Relaxed crystal structures

ScZr2Bi (Cmcm), relaxed in PBEsol:
{"group": "Cmcm", "cell": {"a": 4.239, "b": 20.779, "c": 4.263}, "sites": [["Sc", "4c", 0, 0.1899, 0.25], ["Zr", "4c", 0, 0.5558, 0.25], ["Zr", "4c", 0, 0.9449, 0.25], ["Bi", "4c", 0, 0.3317, 0.25]]}

Zr2TcTl (P4/mmm), relaxed in r2SCAN:
{"group": "P4/mmm", "cell": {"a": 3.342, "c": 7.271}, "sites": [["Zr", "2g", 0, 0, 0.2145], ["Tc", "1c", 0.5, 0.5, 0], ["Tl", "1d", 0.5, 0.5, 0.5]]}

Zr2TcTl (Fm-3m), relaxed in r2SCAN:
{"group": "Fm-3m", "cell": {"a": 6.849}, "sites": [["Zr", "8c", 0.25, 0.25, 0.25], ["Tc", "4a", 0, 0, 0], ["Tl", "4b", 0.5, 0.5, 0.5]]}

Zr2AuZn (Pmmn), relaxed in r2SCAN:
{"group": "Pmmn", "origin": 2, "cell": {"a": 4.753, "b": 6.444, "c": 5.034}, "sites": [["Zr", "4e", 0.25, 0.5042, 0.2013], ["Au", "2a", 0.25, 0.25, 0.6675], ["Zn", "2b", 0.25, 0.75, 0.6915]]}

Ti2IrZn (Fm-3m), no spin, relaxed in r2SCAN:
{"group": "Fm-3m", "cell": {"a": 6.222}, "sites": [["Ti", "8c", 0.25, 0.25, 0.25], ["Ir", "4a", 0, 0, 0], ["Zn", "4b", 0.5, 0.5, 0.5]]}
